Relaxed crystal structures

YPt2Ga2 (P4/nmm), relaxed in r2SCAN:
{"group": "P4/nmm", "origin": 2, "cell": {"a": 4.12, "c": 10.748}, "sites": [["Y", "2c", 0.25, 0.25, 0.2453], ["Ga", "2a", 0.75, 0.25, 0], ["Pt", "2b", 0.75, 0.25, 0.5], ["Pt", "2c", 0.25, 0.25, 0.8611], ["Ga", "2c", 0.25, 0.25, 0.6345]]}

YPt2Ga2 (I4/mmm), relaxed in r2SCAN:
{"group": "I4/mmm", "cell": {"a": 4.114, "c": 10.629}, "sites": [["Y", "2a", 0, 0, 0], ["Pt", "4d", 0, 0.5, 0.25], ["Ga", "4e", 0, 0, 0.3846]]}

YPt3Ga2 (P6/mmm), relaxed in r2SCAN:
{"group": "P6/mmm", "cell": {"a": 5.517, "c": 3.994}, "sites": [["Y", "1a", 0, 0, 0], ["Ga", "2c", "1/3", "2/3", 0], ["Pt", "3g", 0.5, 0, 0.5]]}

YPt2Ga3 (P6/mmm), relaxed in r2SCAN:
{"group": "P6/mmm", "cell": {"a": 9.336, "c": 4.228}, "sites": [["Y", "1a", 0, 0, 0], ["Y", "2d", "1/3", "2/3", 0.5], ["Pt", "6l", 0.1867, 0.3734, 0], ["Ga", "3f", 0.5, 0, 0], ["Ga", "6k", 0.2968, 0, 0.5]]}

Y2Pt9Ga8 (R-3m), relaxed in r2SCAN:
{"group": "R-3m", "cell": {"a": 9.454, "c": 12.344}, "sites": [["Y", "6c", 0, 0, 0.3551], ["Ga", "6c", 0, 0, 0.102], ["Pt", "9d", 0.5, 0, 0.5], ["Ga", "18f", 0.3166, 0, 0], ["Pt", "18h", 0.4966, 0.5034, 0.1535]]}

YPt4Ga (P-6m2), relaxed in r2SCAN:
{"group": "P-6m2", "cell": {"a": 5.436, "c": 4.217}, "sites": [["Y", "1a", 0, 0, 0], ["Ga", "1c", "1/3", "2/3", 0], ["Pt", "1e", "2/3", "1/3", 0], ["Pt", "3k", 0.4985, 0.5015, 0.5]]}

YPt4Ga (P6/mmm), relaxed in r2SCAN:
{"group": "P6/mmm", "cell": {"a": 5.431, "c": 8.388}, "sites": [["Y", "1a", 0, 0, 0], ["Y", "1b", 0, 0, 0.5], ["Pt", "2c", "1/3", "2/3", 0], ["Ga", "2d", "1/3", "2/3", 0.5], ["Pt", "6i", 0.5, 0, 0.2668]]}

YPt3Ga2 (P6mm), relaxed in r2SCAN:
{"group": "P6mm", "cell": {"a": 5.531, "c": 4.011}, "sites": [["Y", "1a", 0, 0, 0], ["Pt", "3c", 0.5, 0, 0.3696], ["Ga", "2b", "1/3", "2/3", 0.8661]]}
